Relaxed structures from a DFT study of Si on Ca's site paired with one Ca vacancy in CaSi2 (R-3m)

They can include metastable forms and reference structures, such as a clean host or a free molecule. Learned potentials proposed many of the starting structures, and made any amorphous part.

A periodic cell (Ca30Si65), relaxed in r2SCAN:
95
Lattice="0 -8.9353 10.1064 -7.7382 -4.4676 -10.1064 7.7382 -4.4676 -10.1064" pbc="T T T"
Ca 0 -8.92 -17.779
Si 0 -11.133 -15.652
Si -1.947 -7.815 -15.624
Si 1.946 -7.815 -15.624
Si 0 -8.904 -14.687
Si 0.001 -13.766 -13.302
Ca -0.001 -11.052 -12.556
Ca -1.951 -7.806 -12.529
Ca 1.951 -7.806 -12.529
Si 0 -13.539 -10.775
Si -1.94 -10.067 -10.514
Si 1.939 -10.067 -10.514
Si -3.877 -6.691 -10.501
Si 0 -6.703 -10.511
Si 3.877 -6.691 -10.501
Si -1.866 -12.352 -9.816
Si 1.865 -12.353 -9.815
Si -0.001 -15.645 -9.711
Si -3.871 -8.941 -9.706
Si 0 -8.942 -9.71
Si 3.87 -8.941 -9.706
Si -5.803 -5.572 -9.667
Si -1.935 -5.593 -9.686
Si 1.935 -5.593 -9.686
Si 5.803 -5.572 -9.667
Ca -1.94 -14.537 -7.676
Ca 1.94 -14.538 -7.676
Ca -3.828 -11.205 -7.722
Ca 0 -11.171 -7.688
Ca 3.827 -11.205 -7.722
Ca -5.805 -7.829 -7.665
Ca -1.936 -7.831 -7.67
Ca 1.935 -7.831 -7.669
Ca 5.804 -7.83 -7.664
Ca -3.872 -4.476 -7.654
Ca 0 -4.477 -7.656
Ca 3.871 -4.476 -7.653
Si -5.754 -10.074 -5.573
Si -1.935 -10.068 -5.552
Si 1.934 -10.068 -5.552
Si 5.752 -10.075 -5.572
Si -3.867 -13.406 -5.543
Si 0 -13.408 -5.528
Si 3.866 -13.406 -5.543
Si -3.891 -6.732 -5.477
Si 0 -6.71 -5.527
Si 3.89 -6.733 -5.476
Si -1.93 -3.363 -5.512
Si 1.929 -3.363 -5.512
Si -1.944 -14.516 -4.578
Si 1.943 -14.516 -4.578
Si -3.864 -11.18 -4.584
Si -0.001 -11.167 -4.59
Si 3.862 -11.18 -4.584
Si -1.934 -7.836 -4.586
Si 1.934 -7.836 -4.586
Si -3.867 -4.487 -4.561
Si 0 -4.482 -4.559
Si 3.867 -4.487 -4.561
Si -5.914 -7.892 -4.533
Si 5.913 -7.893 -4.533
Ca 0 -13.396 -2.433
Ca -3.9 -13.34 -2.433
Ca 3.899 -13.34 -2.433
Ca -1.989 -10.068 -2.445
Ca 1.989 -10.068 -2.445
Ca -3.901 -6.77 -2.423
Ca 3.9 -6.77 -2.422
Ca 0 -6.729 -2.435
Ca -1.932 -3.354 -2.413
Ca 1.932 -3.354 -2.413
Si -3.9 -8.976 -0.452
Si 3.899 -8.976 -0.452
Si -5.798 -12.265 -0.425
Si -1.935 -12.293 -0.391
Si 1.933 -12.293 -0.39
Si 5.797 -12.266 -0.424
Si -0.001 -8.95 -0.402
Si -1.939 -5.611 -0.403
Si 1.938 -5.611 -0.403
Si 0 -2.211 -0.395
Si -3.867 -11.18 0.424
Si -0.001 -11.175 0.425
Si 3.866 -11.18 0.425
Si -1.957 -7.85 0.413
Si 1.956 -7.85 0.413
Si -0.001 -4.465 0.393
Ca -1.946 -10.061 2.448
Ca 1.945 -10.061 2.448
Ca 0 -6.7 2.383
Si -0.001 -8.955 4.654
Si 0 -6.652 5.412
Si -1.953 -10.062 5.551
Si 1.952 -10.062 5.551
Ca 0 -8.83 7.713
